Relaxed surfaces of Ba3CaO4 (R-3c)

Miller indices refer to the conventional cell with roughly a = 8.3 Å, c = 16.2 Å. A slab's termination, or an adsorbate's site, needn't be the most stable one. Unless it was free, the lattice is the bulk crystal's, which may come from another functional.

A (0001) slab (24 Ba, 8 Ca and 32 O atoms), relaxed in r2SCAN with the first 30 atoms held:
64
Lattice="8.3111 0 0 0 14.3953 0 0 0 26.496" pbc="T T F"
Ca 0 0 11.911
Ba 3.506 0 11.911
O 6.168 0 11.911
O 1.071 1.856 11.911
Ba 6.558 3.036 11.911
Ba 2.402 4.161 11.911
O 5.227 5.342 11.911
O 2.013 7.198 11.911
Ca 4.156 7.198 11.911
Ba 7.662 7.198 11.911
O 5.227 9.053 11.911
Ba 2.402 10.234 11.911
Ba 6.558 11.359 11.911
O 1.071 12.54 11.911
O 0 4.798 13.248
O 4.156 11.996 13.248
O 3.084 0.544 14.585
Ba 0.649 2.399 14.585
Ca 4.156 2.399 14.585
O 6.298 2.399 14.585
O 3.084 4.255 14.585
Ba 5.909 5.436 14.585
Ba 1.753 6.56 14.585
O 7.24 7.741 14.585
Ca 0 9.597 14.585
O 2.143 9.597 14.585
Ba 4.805 9.597 14.585
O 7.24 11.452 14.585
Ba 1.753 12.633 14.585
Ba 5.909 13.758 14.585
Ca 0.002 4.874 8.705
Ca 4.175 11.898 8.718
O 6.283 11.596 9.147
O 6.979 3.218 9.15
O 2.132 4.938 9.236
O 7.445 6.828 9.153
O 3.352 13.838 9.221
Ba 5.935 0.666 9.34
Ba 1.773 1.628 9.34
Ba 4.747 4.504 9.338
O 3.143 10.022 9.255
Ba 0.621 12.064 9.348
Ba 1.575 7.914 9.365
Ba 6.066 9.075 9.353
O 8.309 14.385 9.625
O 4.148 2.455 10.621
O 8.309 9.546 10.699
O 4.157 7.249 15.797
O 0.007 14.34 15.875
O 4.158 2.41 16.871
Ba 3.535 4.731 17.148
Ba 6.401 7.719 17.143
Ba 2.581 8.881 17.131
Ba 2.383 0.772 17.156
Ba 6.532 1.733 17.156
O 1.012 6.772 17.241
Ba 7.719 12.291 17.158
O 0.804 2.957 17.275
O 6.183 5.199 17.349
O 5.022 9.967 17.343
O 2.023 11.856 17.26
O 5.488 13.576 17.346
Ca 8.292 4.896 17.778
Ca 4.153 11.921 17.791

A (0001) slab (12 Ba, 4 Ca and 16 O atoms), relaxed in r2SCAN with the first 16 atoms held:
32
Lattice="8.3111 0 0 -4.1556 7.1976 0 0 0 25.159" pbc="T T F"
O 3.084 0.544 10.574
Ba 0.649 2.399 10.574
Ca 4.156 2.399 10.574
O 6.298 2.399 10.574
O 3.084 4.255 10.574
Ba -2.402 5.436 10.574
Ba 1.753 6.56 10.574
O 0 0 11.911
Ba 2.402 0.637 13.248
Ba 6.558 1.762 13.248
O 1.071 2.943 13.248
O -2.143 4.798 13.248
Ca 0 4.798 13.248
Ba 3.506 4.798 13.248
O 1.071 6.654 13.248
O 4.156 2.399 14.585
Ca 0 0 7.277
O 0.772 2.009 7.733
O -2.802 5.525 7.733
O 2.03 6.862 7.733
Ba -1.568 3.158 7.972
Ba 2.204 4.261 7.972
Ba -0.637 6.976 7.972
O 0 4.798 9.049
O 0 4.798 15.5
Ba 4.669 0.04 15.87
O 2.04 0.426 15.86
O 6.922 1.554 15.86
Ba 1.856 3.134 15.87
Ba 5.942 4.024 15.87
O 3.504 5.218 15.86
Ca 0 0 16.403

A (11-23) slab (48 Ba, 16 Ca and 64 O atoms), relaxed in r2SCAN with the first 42 atoms held:
128
Lattice="13.7759 0 0 2.481 14.1545 0 0 0 28.9255" pbc="T T F"
O 9.013 0.218 12.848
O 9.751 3.736 12.796
O 3.114 5.516 12.822
O 13.485 5.471 12.848
O 6.519 5.561 12.796
O 10.254 7.296 12.848
O 10.991 10.814 12.796
O 14.726 12.548 12.848
O 4.355 12.593 12.822
O 7.76 12.638 12.796
O 4.077 2.342 13.591
Ca 7.812 4.076 13.642
O 5.318 9.419 13.591
Ca 9.052 11.154 13.642
Ba 6.604 0.641 13.899
Ba 1.316 3.626 13.899
Ba 7.844 7.718 13.899
Ba 2.556 10.704 13.899
Ba 0.108 0.191 14.155
Ba 1.348 7.268 14.155
O 12.509 2.637 14.463
O 13.75 9.714 14.463
Ba 11.135 5.082 14.77
Ba 12.375 12.16 14.77
Ba 9.927 1.647 15.027
Ba 4.639 4.632 15.027
Ba 11.168 8.724 15.027
Ba 5.879 11.71 15.027
Ca 3.431 1.197 15.283
O 7.165 2.932 15.334
Ca 4.671 8.274 15.283
O 8.406 10.009 15.334
O 1.492 1.537 16.129
O 2.23 5.055 16.078
O 5.964 6.789 16.129
O 9.369 6.834 16.103
O 12.774 6.879 16.078
O 2.732 8.614 16.129
O 3.47 12.132 16.078
O 7.205 13.867 16.129
O 10.609 13.912 16.103
O 14.014 13.957 16.078
Ba 11.069 6.559 8.219
Ba 12.343 13.797 8.211
Ba 12.345 2.428 8.459
Ba 12.839 10.056 8.586
Ca 4.521 5.626 8.658
O 9.11 7.78 8.748
Ca 5.742 12.775 8.691
O 7.846 0.632 8.763
O 0.231 0.872 8.757
Ba 5.721 2.015 8.895
Ba 6.937 9.079 8.858
O 6.273 4.576 9.33
O 4.41 7.748 9.329
O 7.477 11.583 9.303
O 3.559 0.651 9.477
O 14.818 10.637 9.548
O 3.129 4.236 9.603
O 4.315 11.385 9.643
Ca 1.695 2.261 9.762
O 13.711 3.802 9.825
Ca 2.964 9.575 9.832
O 11.823 11.979 9.758
O 10.542 5.06 9.893
O 10.961 0.767 10.145
O 12.26 7.972 10.078
Ba 9.331 12.99 10.447
Ba 8.139 5.908 10.488
Ba 2.506 13.105 10.509
Ba 1.346 5.733 10.718
Ba 8.824 2.109 10.935
Ba 9.978 9.119 10.959
O 7.444 8.605 11.285
O 6.328 1.623 11.355
Ba 4.77 3.847 11.619
Ca 11.688 6.174 11.559
Ba 5.963 10.973 11.63
Ca 12.875 13.208 11.601
Ba 12.327 2.803 11.899
Ba 4.701 7.467 11.9
O 2.276 8.776 11.935
Ba 13.586 9.86 11.933
Ba 3.451 0.384 11.98
O 1.04 1.65 12.012
O 11.443 10.701 16.913
Ba 9.032 11.966 16.946
Ba 12.673 2.49 16.993
O 10.207 3.574 16.99
Ba 7.782 4.883 17.026
Ba 13.932 9.548 17.027
Ba 6.52 1.377 17.296
Ba 7.713 8.504 17.306
Ca 15.865 13.297 17.325
Ca 14.571 6.176 17.366
O 5.039 3.745 17.64
O 6.156 10.728 17.571
Ba 2.505 3.232 17.966
Ba 3.659 10.241 17.991
Ba 11.137 6.617 18.207
Ba 4.344 6.442 18.438
Ba 12.459 13.4 18.416
Ba 5.633 13.514 18.478
O 13.999 4.379 18.847
O 15.298 11.584 18.78
O 1.941 7.291 19.033
Ca 9.519 2.776 19.094
O 12.548 8.548 19.101
O 0.66 0.371 19.168
Ca 10.788 10.089 19.163
O 8.168 0.965 19.283
O 9.354 8.114 19.322
O 11.441 1.714 19.377
O 8.924 11.699 19.448
O 5.007 0.768 19.622
O 8.073 4.602 19.596
O 6.21 7.774 19.595
Ba 6.762 10.336 20.03
Ba 5.546 3.272 20.068
O 3.373 4.57 20.178
O 12.252 11.478 20.168
O 4.637 11.718 20.162
Ca 9.222 13.73 20.234
Ba 13.42 2.294 20.339
Ca 7.963 6.724 20.267
Ba 13.914 9.923 20.466
Ba 1.414 5.791 20.707
Ba 2.621 12.708 20.715

A (10-11) slab (24 Ba, 8 Ca and 32 O atoms), relaxed in r2SCAN with the first 22 atoms held:
64
Lattice="7.1851 0 0 -2.4284 13.5602 0 0 0 28.9341" pbc="T T F"
O 2.378 1.686 12.825
O -0.582 3.368 12.774
O 4.757 8.466 12.825
O 1.796 10.148 12.774
O 5.339 0.004 12.877
O 0.532 6.784 12.877
Ba 1.771 4.201 13.954
Ba 4.15 10.981 13.954
Ba 0.206 0.942 14.467
Ca 5.364 3.803 14.467
O 4.125 5.551 14.467
Ba 2.585 7.723 14.467
Ca 0.557 10.583 14.467
O -0.682 12.331 14.467
Ba 3.799 0.544 14.98
Ba -1.008 7.324 14.98
O 1.771 2.569 16.058
O 1.164 5.919 16.109
O 4.15 9.349 16.058
O 3.542 12.699 16.109
O 5.364 2.489 16.16
O 0.557 9.27 16.16
O 1.732 5.736 7.182
Ca 0.763 3.953 7.65
Ba -0.058 7.274 8.065
Ba 2.598 0.443 8.236
O 2.463 2.851 8.398
Ba 3.719 5.283 8.587
O -0.244 4.828 9.417
O 5.1 7.467 9.692
O 4.27 0.032 9.906
O 1.373 7.896 9.861
O 0.882 0.395 9.993
Ba 3.472 9.207 10.711
Ba 1.016 2.725 10.797
Ca 3.839 12.888 10.831
Ca 1.21 5.982 10.921
O 3.019 4.682 11.115
Ba 4.501 2.135 11.415
O 5.166 11.18 11.381
Ba -0.301 9.087 11.457
Ba 5.171 5.963 11.772
Ba 0.098 12.749 11.774
Ba 3.292 4.768 17.046
Ba -1.398 11.489 17.101
Ba 2.334 10.837 17.476
O 0.559 12.93 17.64
Ba -0.082 4.195 17.822
Ca 2.216 1.466 17.974
Ca 4.701 8.391 18.027
Ba 5.609 0.793 18.299
O 5.222 6.189 18.26
Ba 0.772 7.71 18.364
O -1.084 9.781 19.042
O 0.436 2.028 19.13
O 1.916 5.351 19.142
O 2.981 8.37 19.374
O 3.061 12.03 19.572
O 3.46 1.362 19.849
Ca 0.908 12.67 19.953
Ba 3.673 6.259 20.355
Ba 4.762 10.881 20.866
O -0.889 12.776 21.219
Ba 1.481 1.624 21.277

A (01-15) slab (48 Ba, 16 Ca and 64 O atoms), relaxed in r2SCAN with the first 42 atoms held:
128
Lattice="13.7759 0 0 -5.0142 15.8479 0 0 0 27.5687" pbc="T T F"
Ba 0.532 2.007 11.815
Ba -1.975 9.931 11.815
O 3.114 0.985 12.319
O 5.873 2.982 12.342
O -2.151 6.913 12.296
O 0.607 8.909 12.319
O 3.366 10.906 12.342
O -4.658 14.837 12.296
Ba 3.189 7.888 12.823
Ba 0.682 15.812 12.823
O 11.546 1.542 13.052
Ba 10.743 4.08 13.052
Ca 9.686 7.423 13.052
O 9.039 9.466 13.052
Ba 8.236 12.004 13.052
Ca 7.178 15.347 13.052
Ba 3.463 3.616 13.281
Ba 0.956 11.54 13.281
O 4.988 5.937 13.784
O 8.393 5.89 13.807
O 1.583 5.983 13.761
O 5.886 13.814 13.807
O -0.924 13.907 13.761
O 2.481 13.861 13.784
Ba 9.02 0.334 14.288
Ba 6.513 8.258 14.288
O 0.937 2.408 14.517
Ca 0.291 4.451 14.517
Ba -0.767 7.793 14.517
O -1.57 10.332 14.517
Ca -2.217 12.374 14.517
Ba -3.274 15.717 14.517
Ba 6.787 3.986 14.746
Ba 4.28 11.91 14.746
O 6.61 0.968 15.227
O 9.369 2.964 15.25
O 4.103 8.892 15.227
O 6.862 10.888 15.25
O 12.127 4.961 15.273
O 9.62 12.885 15.273
Ba 11.951 1.943 15.753
Ba 9.444 9.866 15.753
Ca 1.362 0.722 8.269
O 2.313 2.712 8.499
Ba 7.477 4.445 8.589
Ca -1.18 8.736 8.618
Ba 5.035 12.403 8.562
O -3.412 14.418 8.81
Ba -0.042 3.847 8.896
O -0.835 6.61 8.895
Ba -2.95 11.832 8.975
O 6.933 2.096 9.232
Ba 5.152 7.651 9.169
O 4.536 10.081 9.249
O -0.444 10.898 9.222
Ca 0.594 12.929 9.236
Ba 2.726 15.598 9.231
O 13.296 1.195 9.327
O 2.712 12.803 9.281
O 10.669 9.194 9.439
O 5.204 4.893 9.469
Ca 3.024 4.973 9.476
O 8 6.816 9.726
O 5.448 14.803 9.688
Ba 8.011 14.245 9.927
Ba 4.463 2.087 10.035
Ba 10.678 6.02 9.985
O 2.83 7.229 10.03
Ba 2.09 9.846 10.111
O 0.345 14.89 10.162
Ba 10.898 1.635 10.378
Ba 8.268 9.234 10.357
O 9.243 3.844 10.533
O 6.898 11.833 10.569
O 12.455 3.906 10.961
O 1.941 4.112 11.15
Ca 7.709 2.446 11.295
Ca 5.282 10.428 11.301
Ba -2.192 14.496 11.301
Ba 0.387 6.352 11.352
O -3.187 12.045 11.369
O 5.873 8.345 11.619
O 8.372 0.393 11.691
Ba 6.509 5.707 11.739
Ba 3.997 13.663 11.747
O 1.211 11.33 15.746
Ba 3.505 6.1 15.857
Ba 0.823 14.087 15.943
O 4.393 3.666 16.143
Ba 9.519 5.588 16.23
Ba 7.259 13.494 16.175
Ca 4.868 1.532 16.323
O -2.5 8.041 16.55
Ca 2.492 9.727 16.507
O 7.92 7.778 16.591
O -1.68 15.804 16.795
O 13.463 0.131 16.898
O 5.205 15.272 16.92
Ba -0.935 10.247 17.029
Ba 5.753 9.761 17.341
Ba 8.383 1.387 17.445
Ba 1.744 2.452 17.421
O 1.443 5.055 17.508
O 3.768 11.407 17.495
Ba -0.948 6.109 17.582
O 1.016 8.488 17.69
Ba -3.118 13.586 17.671
O -0.806 12.759 17.753
Ca 4.465 13.478 18.115
O 6.037 1.63 18.246
O 4.625 6.767 18.242
O 9.897 11.032 18.217
O 7.831 4.875 18.379
Ca 6.864 6.945 18.397
O 2.356 14.162 18.44
O 10.671 2.307 18.522
Ba 5.129 3.9 18.703
Ba 1.45 12.088 18.727
O 6.71 12.922 18.656
Ba 11.841 0.104 18.757
Ba 9.868 8.297 18.782
O 10.85 5.963 19.042
Ba 2.302 6.792 19.024
Ba 4.502 0.114 19.214
O 3.304 2.198 19.266
Ca 9.739 4.17 19.311
O 7.449 9.117 19.283
Ca 8.023 11.242 19.335
